Relaxed structures from a DFT study of Hf on Si's site at the antiphase boundary on (110) in SiC (F-43m)

They can include metastable forms and reference structures, such as a clean host or a free molecule. Learned potentials proposed many of the starting structures, and made any amorphous part.

A guest at one site (C176HfSi175), relaxed in r2SCAN:
352
Lattice="6.1609 -8.7129 0 6.1609 8.7129 0 0 0 34.0665" pbc="T T T"
Si 4.621 -6.317 0.665
Si 7.701 -6.313 0.664
C 6.16 -5.227 0.671
Si 1.54 -1.96 0.666
Si 4.619 -1.96 0.663
Si 7.701 -1.962 0.665
Si 10.783 -1.96 0.663
C 3.079 -0.869 0.673
C 6.161 -0.872 0.671
C 9.242 -0.872 0.671
Si 4.621 2.396 0.665
Si 7.701 2.395 0.665
C 3.081 3.486 0.671
C 6.161 3.484 0.672
C 9.241 3.484 0.672
C 6.162 7.844 0.673
Si 6.165 -8.485 2.215
Si 3.08 -4.137 2.215
Si 6.159 -4.137 2.214
Si 9.243 -4.137 2.214
C 7.701 -3.05 2.199
C 4.62 -3.049 2.193
Si 3.076 0.228 2.215
Si 6.16 0.222 2.213
Si 9.242 0.222 2.213
C 1.54 1.322 2.197
C 4.62 1.31 2.199
C 7.701 1.309 2.198
C 10.782 1.31 2.199
Si 6.161 4.576 2.215
C 4.621 5.664 2.193
C 7.701 5.664 2.2
Si 4.619 -6.317 3.735
Si 7.701 -6.315 3.748
Si 1.54 -1.953 3.73
Si 7.701 -1.956 3.727
Si 4.608 -1.944 3.713
Si 10.794 -1.944 3.713
Si 4.622 2.396 3.735
Si 7.701 2.394 3.733
C 6.155 -5.224 3.774
C 3.08 -0.867 3.759
C 6.16 -0.872 3.762
C 9.242 -0.872 3.762
C 3.086 3.489 3.774
C 6.162 3.482 3.769
C 9.24 3.482 3.769
C 6.161 7.846 3.759
C 4.593 -3.018 5.217
C 7.701 -3.046 5.245
C 1.54 1.248 5.216
C 4.624 1.302 5.249
C 7.701 1.297 5.245
C 10.778 1.302 5.249
C 4.648 5.695 5.217
C 7.701 5.664 5.244
Si 6.16 -8.5 5.328
Si 3.074 -4.132 5.318
Si 6.12 -4.085 5.299
Si 9.282 -4.085 5.299
Si 3.081 0.213 5.329
Si 6.161 0.217 5.317
Si 9.241 0.217 5.317
Si 6.168 4.581 5.318
Si 4.577 -6.324 6.768
Si 1.54 -1.986 6.778
Si 4.624 -1.986 6.769
Si 7.701 -1.97 6.767
Si 10.779 -1.986 6.769
Si 4.664 2.389 6.768
Si 7.701 2.369 6.774
Hf 7.701 -6.178 6.887
C 5.937 -5.068 6.881
C 3.086 -0.904 6.918
C 6.16 -0.886 6.901
C 9.243 -0.886 6.901
C 6.197 3.469 6.904
C 9.205 3.469 6.904
C 3.304 3.644 6.881
C 6.155 7.809 6.918
C 6.17 -4.564 8.402
C 3.108 -0.257 8.417
C 6.159 -0.206 8.392
C 9.244 -0.206 8.392
C 3.072 4.149 8.402
C 6.159 4.146 8.389
C 9.243 4.146 8.389
C 6.133 8.456 8.417
Si 4.626 -3.474 8.524
Si 7.701 -3.441 8.527
Si 4.613 0.884 8.521
Si 7.701 0.885 8.522
Si 10.789 0.884 8.521
Si 4.616 5.239 8.524
Si 7.701 5.243 8.526
Si 1.54 0.767 8.643
Si 6.161 -5.686 9.99
Si 3.091 -1.334 9.993
Si 6.156 -1.31 9.977
Si 9.247 -1.31 9.977
C 7.701 1.964 10.049
Si 3.08 3.027 9.99
Si 6.161 3.045 9.975
Si 9.241 3.045 9.975
Si 6.151 7.379 9.993
C 4.626 -2.408 10.061
C 7.701 -2.389 10.057
C 1.54 1.951 10.104
C 4.621 1.959 10.05
C 10.781 1.959 10.05
C 4.615 6.305 10.061
C 7.701 6.312 10.059
C 6.165 -4.58 11.534
C 3.083 -0.224 11.539
C 6.161 -0.216 11.53
C 9.241 -0.216 11.53
C 3.077 4.133 11.534
C 6.16 4.136 11.531
C 9.243 4.136 11.532
C 6.158 8.488 11.539
Si 4.625 -3.494 11.571
Si 7.701 -3.489 11.568
Si 1.54 0.859 11.598
Si 4.62 0.868 11.568
Si 7.701 0.872 11.564
Si 10.782 0.868 11.568
Si 4.617 5.219 11.571
Si 7.701 5.221 11.57
Si 6.164 -5.671 13.09
C 4.623 -2.401 13.103
C 7.701 -2.398 13.099
Si 3.083 -1.315 13.089
Si 6.161 -1.311 13.083
Si 9.241 -1.311 13.083
C 1.54 1.953 13.122
C 4.62 1.957 13.1
C 7.701 1.958 13.099
C 10.783 1.957 13.1
Si 3.078 3.042 13.09
Si 6.16 3.045 13.084
Si 9.242 3.045 13.084
C 4.618 6.311 13.103
C 7.701 6.312 13.103
Si 6.159 7.398 13.089
C 6.162 -4.575 14.63
Si 4.622 -3.486 14.637
Si 7.701 -3.485 14.635
C 3.081 -0.221 14.632
C 6.161 -0.218 14.627
C 9.241 -0.218 14.627
Si 1.54 0.868 14.648
Si 4.62 0.87 14.636
Si 7.701 0.871 14.634
Si 10.782 0.87 14.636
C 3.08 4.138 14.63
C 6.16 4.137 14.628
C 9.242 4.137 14.628
Si 4.62 5.226 14.637
Si 7.701 5.226 14.637
C 6.16 8.492 14.632
Si 6.162 -5.664 16.174
C 4.621 -2.397 16.173
C 7.701 -2.395 16.171
Si 3.081 -1.309 16.175
Si 6.161 -1.307 16.172
Si 9.241 -1.307 16.172
C 1.54 1.96 16.179
C 4.62 1.96 16.171
C 7.701 1.961 16.17
C 10.782 1.96 16.171
Si 3.08 3.049 16.174
Si 6.161 3.049 16.172
Si 9.242 3.049 16.172
C 4.62 6.316 16.173
C 7.701 6.316 16.173
Si 6.16 7.404 16.175
C 6.161 -4.572 17.716
Si 4.621 -3.483 17.71
Si 7.701 -3.482 17.709
C 3.081 -0.216 17.717
C 6.161 -0.215 17.714
C 9.241 -0.215 17.714
Si 1.54 0.873 17.714
Si 4.62 0.874 17.709
Si 7.701 0.874 17.708
Si 10.782 0.874 17.709
C 3.08 4.141 17.716
C 6.161 4.141 17.715
C 9.242 4.141 17.715
Si 4.62 5.23 17.71
Si 7.701 5.23 17.71
C 6.161 8.497 17.717
C 4.621 -2.393 19.242
C 7.701 -2.392 19.241
C 1.54 1.964 19.245
C 4.621 1.964 19.242
C 7.701 1.964 19.241
C 10.782 1.964 19.242
C 4.621 6.32 19.242
C 7.701 6.32 19.242
Si 6.161 -5.661 19.26
Si 3.081 -1.305 19.26
Si 6.161 -1.305 19.259
Si 9.241 -1.305 19.259
Si 3.08 3.052 19.26
Si 6.161 3.051 19.259
Si 9.242 3.051 19.259
Si 6.161 7.408 19.26
C 6.161 -4.566 20.81
Si 4.621 -3.48 20.775
Si 7.701 -3.479 20.775
C 3.08 -0.21 20.811
C 6.161 -0.21 20.81
C 9.241 -0.21 20.81
Si 1.54 0.877 20.777
Si 4.621 0.877 20.775
Si 7.701 0.877 20.774
Si 10.782 0.877 20.775
C 3.08 4.147 20.81
C 6.161 4.146 20.81
C 9.241 4.146 20.81
Si 4.621 5.233 20.775
Si 7.701 5.233 20.775
C 6.161 8.503 20.811
C 4.621 -2.386 22.287
C 7.701 -2.386 22.286
C 1.54 1.97 22.288
C 4.621 1.97 22.287
C 7.701 1.97 22.286
C 10.782 1.97 22.287
C 4.621 6.327 22.287
C 7.701 6.327 22.287
Si 6.161 -5.661 22.362
Si 3.08 -1.305 22.362
Si 6.161 -1.304 22.362
Si 9.241 -1.304 22.362
Si 3.08 3.052 22.362
Si 6.161 3.052 22.362
Si 9.241 3.052 22.362
Si 6.161 7.408 22.362
Si 4.621 -3.465 23.811
Si 7.701 -3.465 23.811
Si 1.54 0.891 23.812
Si 4.621 0.891 23.811
Si 7.701 0.891 23.811
Si 10.782 0.891 23.811
Si 4.621 5.247 23.811
Si 7.701 5.247 23.812
C 6.161 -4.559 23.941
C 3.08 -0.203 23.941
C 6.161 -0.202 23.94
C 9.241 -0.202 23.94
C 3.08 4.154 23.941
C 6.161 4.154 23.941
C 9.241 4.154 23.941
C 6.161 8.51 23.941
C 6.161 -5.244 25.427
C 3.08 -0.888 25.427
C 6.161 -0.888 25.427
C 9.241 -0.888 25.427
C 3.08 3.469 25.427
C 6.161 3.468 25.427
C 9.241 3.468 25.427
C 6.161 7.825 25.427
Si 4.621 -6.338 25.557
Si 7.701 -6.338 25.557
Si 1.54 -1.981 25.557
Si 4.621 -1.981 25.557
Si 7.701 -1.981 25.557
Si 10.782 -1.981 25.557
Si 4.621 2.375 25.557
Si 7.701 2.375 25.557
Si 6.161 -8.499 27.006
Si 3.08 -4.142 27.006
Si 6.161 -4.142 27.006
Si 9.241 -4.142 27.006
Si 3.08 0.214 27.006
Si 6.161 0.214 27.006
Si 9.241 0.214 27.006
Si 6.161 4.571 27.006
C 4.621 -3.061 27.081
C 7.701 -3.061 27.081
C 1.54 1.296 27.081
C 4.621 1.296 27.081
C 7.701 1.296 27.081
C 10.782 1.296 27.081
C 4.621 5.652 27.081
C 7.701 5.652 27.081
Si 4.621 -6.324 28.593
Si 7.701 -6.323 28.593
C 6.161 -5.237 28.557
Si 1.54 -1.967 28.593
Si 4.62 -1.967 28.593
Si 7.701 -1.967 28.593
Si 10.782 -1.967 28.593
C 3.08 -0.88 28.558
C 6.161 -0.881 28.557
C 9.241 -0.881 28.557
Si 4.621 2.389 28.593
Si 7.701 2.389 28.593
C 3.08 3.476 28.557
C 6.161 3.476 28.558
C 9.241 3.476 28.558
C 6.161 7.832 28.558
Si 6.161 -8.498 30.109
Si 3.08 -4.142 30.109
Si 6.161 -4.142 30.109
Si 9.241 -4.142 30.109
C 4.62 -3.054 30.125
C 7.701 -3.054 30.126
Si 3.08 0.215 30.109
Si 6.161 0.215 30.109
Si 9.241 0.215 30.109
C 1.54 1.303 30.125
C 4.621 1.302 30.126
C 7.701 1.302 30.125
C 10.782 1.302 30.126
Si 6.161 4.571 30.109
C 4.621 5.659 30.125
C 7.701 5.659 30.126
Si 4.621 -6.321 31.659
Si 7.701 -6.32 31.659
C 6.161 -5.231 31.652
Si 1.54 -1.964 31.659
Si 4.62 -1.964 31.658
Si 7.701 -1.964 31.659
Si 10.782 -1.964 31.658
C 3.08 -0.874 31.652
C 6.161 -0.875 31.652
C 9.241 -0.875 31.652
Si 4.621 2.392 31.659
Si 7.701 2.392 31.659
C 3.081 3.482 31.652
C 6.161 3.481 31.652
C 9.241 3.481 31.652
C 6.161 7.838 31.652
Si 6.162 -8.495 33.195
Si 3.08 -4.139 33.195
Si 6.16 -4.138 33.195
Si 9.242 -4.138 33.195
C 4.62 -3.05 33.193
C 7.701 -3.051 33.195
Si 3.08 0.218 33.195
Si 6.161 0.217 33.195
Si 9.241 0.217 33.195
C 1.54 1.307 33.195
C 4.621 1.306 33.196
C 7.701 1.305 33.195
C 10.781 1.306 33.196
Si 6.161 4.574 33.195
C 4.621 5.663 33.193
C 7.701 5.662 33.196

A guest at one site (C176HfSi175), relaxed in r2SCAN:
352
Lattice="6.1609 -8.7129 0 6.1609 8.7129 0 0 0 34.0665" pbc="T T T"
Si 1.539 -1.965 0.649
Si 10.782 -1.965 0.649
C 6.16 7.839 0.63
Si 4.621 -6.326 0.654
Si 7.7 -6.326 0.654
C 6.16 -5.235 0.666
Si 4.62 -1.966 0.661
Si 7.701 -1.966 0.661
C 3.08 -0.876 0.667
C 6.16 -0.877 0.67
C 9.241 -0.876 0.667
Si 4.619 2.387 0.66
Si 7.701 2.387 0.66
C 3.077 3.474 0.661
C 6.16 3.475 0.665
C 9.244 3.474 0.661
Si 6.16 -8.502 2.173
Si 3.079 -4.142 2.197
Si 6.16 -4.141 2.209
Si 9.242 -4.142 2.197
C 4.62 -3.055 2.194
C 7.7 -3.055 2.194
Si 3.08 0.215 2.213
Si 6.16 0.213 2.216
Si 9.241 0.215 2.213
C 1.541 1.305 2.192
C 4.621 1.303 2.199
C 7.7 1.303 2.199
C 10.78 1.304 2.192
Si 6.16 4.57 2.204
C 4.611 5.646 2.172
C 7.71 5.646 2.172
C 6.16 7.751 3.618
Si 4.602 -6.298 3.715
Si 7.719 -6.298 3.715
Si 1.548 -1.987 3.702
Si 4.621 -1.97 3.731
Si 7.7 -1.97 3.731
Si 10.773 -1.987 3.702
Si 4.625 2.397 3.73
Si 7.696 2.397 3.73
C 6.16 -5.231 3.765
C 3.081 -0.88 3.767
C 6.16 -0.883 3.77
C 9.24 -0.88 3.767
C 3.095 3.501 3.753
C 6.16 3.487 3.765
C 9.226 3.501 3.753
C 4.645 1.304 5.248
C 7.676 1.304 5.248
C 1.677 1.397 5.241
C 10.644 1.397 5.241
Si 3.076 -4.137 5.328
Si 6.16 -4.142 5.322
Si 9.245 -4.137 5.328
C 4.619 -3.059 5.251
C 7.702 -3.059 5.251
Si 3.115 0.229 5.32
Si 6.16 0.214 5.323
Si 9.206 0.229 5.32
Si 6.16 4.576 5.324
C 4.627 5.664 5.251
C 7.693 5.664 5.251
Hf 6.16 -8.561 5.407
Si 4.6 -6.32 6.787
Si 7.721 -6.32 6.787
Si 1.582 -2.027 6.822
Si 4.62 -1.983 6.78
Si 7.701 -1.984 6.78
Si 10.739 -2.027 6.822
Si 4.625 2.377 6.781
Si 7.695 2.377 6.781
C 6.16 -5.243 6.906
C 3.083 -0.875 6.906
C 6.161 -0.891 6.911
C 9.238 -0.875 6.906
C 3.089 3.481 6.936
C 6.16 3.475 6.91
C 9.232 3.481 6.936
C 6.16 7.633 7.172
C 6.161 -4.56 8.398
C 3.08 -0.201 8.4
C 6.161 -0.204 8.399
C 9.241 -0.201 8.4
C 3.071 4.138 8.43
C 9.25 4.138 8.43
C 6.161 4.165 8.395
Si 4.618 -3.468 8.535
Si 7.703 -3.468 8.535
Si 1.535 0.884 8.544
Si 4.621 0.892 8.529
Si 7.7 0.892 8.529
Si 10.787 0.884 8.544
C 6.161 8.486 8.498
Si 4.597 5.227 8.554
Si 7.724 5.227 8.554
Si 6.161 -5.663 9.984
Si 3.08 -1.304 9.984
Si 6.161 -1.303 9.982
Si 9.241 -1.304 9.984
Si 3.075 3.042 9.995
Si 9.246 3.042 9.995
Si 6.161 3.055 9.982
Si 6.161 7.406 10.047
C 4.621 -2.385 10.057
C 7.7 -2.385 10.057
C 1.536 1.964 10.067
C 4.622 1.97 10.057
C 7.699 1.97 10.057
C 10.785 1.964 10.067
C 4.621 6.326 10.067
C 7.701 6.326 10.067
C 6.161 -4.565 11.535
C 3.081 -0.208 11.536
C 6.161 -0.209 11.535
C 9.241 -0.208 11.537
C 3.079 4.146 11.541
C 6.161 4.148 11.537
C 9.243 4.146 11.541
Si 4.621 -3.478 11.572
Si 7.701 -3.478 11.572
Si 1.538 0.875 11.583
Si 4.622 0.879 11.571
Si 7.7 0.879 11.571
Si 10.783 0.875 11.583
Si 4.619 5.232 11.578
Si 7.702 5.232 11.578
C 6.161 8.502 11.579
Si 6.161 -5.657 13.089
C 4.621 -2.389 13.104
C 7.701 -2.389 13.104
Si 3.081 -1.302 13.089
Si 6.161 -1.301 13.087
Si 9.241 -1.302 13.089
C 1.54 1.969 13.11
C 4.62 1.968 13.104
C 7.701 1.968 13.104
C 10.781 1.969 13.11
Si 3.08 3.056 13.092
Si 6.161 3.054 13.089
Si 9.242 3.056 13.092
C 4.62 6.322 13.11
C 7.702 6.322 13.11
Si 6.161 7.409 13.112
C 6.161 -4.565 14.632
Si 4.621 -3.476 14.638
Si 7.701 -3.476 14.639
C 3.08 -0.209 14.632
C 6.161 -0.209 14.63
C 9.242 -0.209 14.632
Si 1.54 0.88 14.643
Si 4.621 0.88 14.638
Si 7.701 0.88 14.638
Si 10.782 0.88 14.643
C 3.08 4.147 14.634
C 6.161 4.147 14.632
C 9.242 4.147 14.634
Si 4.62 5.235 14.642
Si 7.702 5.235 14.642
C 6.161 8.503 14.646
Si 6.161 -5.655 16.175
C 4.621 -2.387 16.174
C 7.701 -2.387 16.174
Si 3.08 -1.299 16.175
Si 6.161 -1.299 16.174
Si 9.242 -1.299 16.175
C 1.54 1.969 16.177
C 4.621 1.969 16.174
C 7.701 1.969 16.174
C 10.782 1.969 16.177
Si 3.08 3.057 16.176
Si 6.161 3.057 16.175
Si 9.242 3.057 16.176
C 4.621 6.325 16.177
C 7.701 6.325 16.177
Si 6.161 7.413 16.183
C 6.161 -4.564 17.717
Si 4.621 -3.475 17.71
Si 7.701 -3.475 17.71
C 3.08 -0.208 17.717
C 6.161 -0.208 17.716
C 9.242 -0.208 17.717
Si 1.54 0.881 17.712
Si 4.621 0.881 17.71
Si 7.701 0.881 17.71
Si 10.782 0.881 17.712
C 3.08 4.148 17.718
C 6.161 4.148 17.717
C 9.242 4.148 17.718
Si 4.621 5.237 17.712
Si 7.701 5.237 17.712
C 6.161 8.505 17.722
C 4.621 -2.386 19.242
C 7.701 -2.386 19.242
C 1.54 1.97 19.244
C 4.621 1.97 19.242
C 7.701 1.97 19.242
C 10.782 1.97 19.244
C 4.621 6.326 19.244
C 7.701 6.326 19.244
Si 6.161 -5.655 19.26
Si 3.08 -1.299 19.26
Si 6.161 -1.299 19.259
Si 9.242 -1.299 19.26
Si 3.081 3.057 19.26
Si 6.161 3.057 19.26
Si 9.242 3.057 19.26
Si 6.161 7.414 19.262
C 6.161 -4.561 20.81
Si 4.621 -3.475 20.775
Si 7.701 -3.475 20.775
C 3.08 -0.205 20.81
C 6.161 -0.205 20.81
C 9.242 -0.205 20.81
Si 1.54 0.882 20.775
Si 4.621 0.881 20.775
Si 7.701 0.881 20.774
Si 10.782 0.882 20.775
C 3.081 4.151 20.81
C 6.161 4.151 20.81
C 9.242 4.151 20.81
Si 4.621 5.238 20.775
Si 7.701 5.238 20.775
C 6.161 8.508 20.812
C 4.621 -2.382 22.286
C 7.701 -2.382 22.286
C 1.54 1.974 22.286
C 4.621 1.974 22.286
C 7.701 1.974 22.286
C 10.782 1.974 22.286
C 4.621 6.33 22.286
C 7.701 6.33 22.286
Si 6.161 -5.657 22.361
Si 3.08 -1.301 22.361
Si 6.161 -1.301 22.361
Si 9.242 -1.301 22.361
Si 3.081 3.055 22.361
Si 6.161 3.055 22.361
Si 9.241 3.055 22.361
Si 6.161 7.412 22.361
Si 4.621 -3.464 23.809
Si 7.701 -3.464 23.809
Si 1.54 0.893 23.809
Si 4.621 0.893 23.809
Si 7.701 0.893 23.809
Si 10.782 0.893 23.809
Si 4.621 5.249 23.809
Si 7.701 5.249 23.809
C 6.161 -4.557 23.939
C 3.08 -0.201 23.939
C 6.161 -0.201 23.939
C 9.242 -0.201 23.939
C 3.081 4.156 23.939
C 6.161 4.156 23.939
C 9.241 4.156 23.939
C 6.161 8.512 23.938
C 6.161 -5.244 25.424
C 3.08 -0.888 25.424
C 6.161 -0.888 25.424
C 9.241 -0.888 25.424
C 3.08 3.469 25.423
C 6.161 3.468 25.424
C 9.241 3.469 25.423
C 6.161 7.825 25.422
Si 4.621 -6.337 25.553
Si 7.701 -6.337 25.553
Si 1.54 -1.981 25.553
Si 4.621 -1.981 25.554
Si 7.701 -1.981 25.554
Si 10.782 -1.981 25.553
Si 4.62 2.375 25.554
Si 7.701 2.375 25.554
Si 6.161 -8.5 27
Si 3.08 -4.144 27.002
Si 6.161 -4.143 27.002
Si 9.241 -4.144 27.002
Si 3.08 0.213 27.002
Si 6.161 0.213 27.003
Si 9.241 0.213 27.002
Si 6.161 4.569 27.002
C 4.62 -3.062 27.077
C 7.701 -3.062 27.077
C 1.54 1.294 27.076
C 4.62 1.294 27.077
C 7.701 1.294 27.077
C 10.782 1.294 27.076
C 4.621 5.65 27.075
C 7.701 5.65 27.075
C 6.161 7.829 28.547
Si 4.62 -6.326 28.587
Si 7.701 -6.326 28.587
C 6.161 -5.239 28.552
Si 1.54 -1.97 28.586
Si 4.62 -1.97 28.589
Si 7.701 -1.97 28.589
Si 10.782 -1.97 28.586
C 3.08 -0.883 28.552
C 6.161 -0.883 28.553
C 9.241 -0.883 28.552
Si 4.62 2.386 28.589
Si 7.701 2.386 28.589
C 3.08 3.473 28.552
C 6.161 3.473 28.552
C 9.241 3.473 28.552
Si 6.161 -8.502 30.096
Si 3.08 -4.146 30.102
Si 6.161 -4.145 30.104
Si 9.241 -4.146 30.102
C 4.62 -3.058 30.121
C 7.701 -3.058 30.121
Si 3.08 0.211 30.103
Si 6.161 0.211 30.105
Si 9.241 0.211 30.103
C 1.54 1.299 30.118
C 4.62 1.298 30.121
C 7.701 1.298 30.121
C 10.781 1.299 30.118
Si 6.161 4.567 30.103
C 4.62 5.654 30.117
C 7.701 5.654 30.117
C 6.161 -5.235 31.646
Si 1.54 -1.97 31.648
Si 10.782 -1.97 31.648
C 3.08 -0.88 31.646
C 6.161 -0.88 31.648
C 9.241 -0.88 31.646
C 3.08 3.477 31.644
C 6.161 3.476 31.645
C 9.241 3.477 31.644
C 6.161 7.832 31.632
Si 4.62 -6.325 31.65
Si 7.701 -6.325 31.65
Si 4.62 -1.969 31.654
Si 7.701 -1.969 31.654
Si 4.62 2.387 31.654
Si 7.701 2.387 31.654
Si 6.161 -8.501 33.169
Si 3.08 -4.146 33.187
Si 6.16 -4.145 33.19
Si 9.241 -4.146 33.187
C 4.62 -3.056 33.191
C 7.701 -3.056 33.191
Si 3.079 0.212 33.189
Si 6.161 0.211 33.191
Si 9.242 0.212 33.189
C 1.539 1.3 33.183
C 4.62 1.299 33.19
C 7.701 1.299 33.19
C 10.782 1.3 33.183
Si 6.16 4.567 33.187
C 4.62 5.655 33.184
C 7.701 5.655 33.184
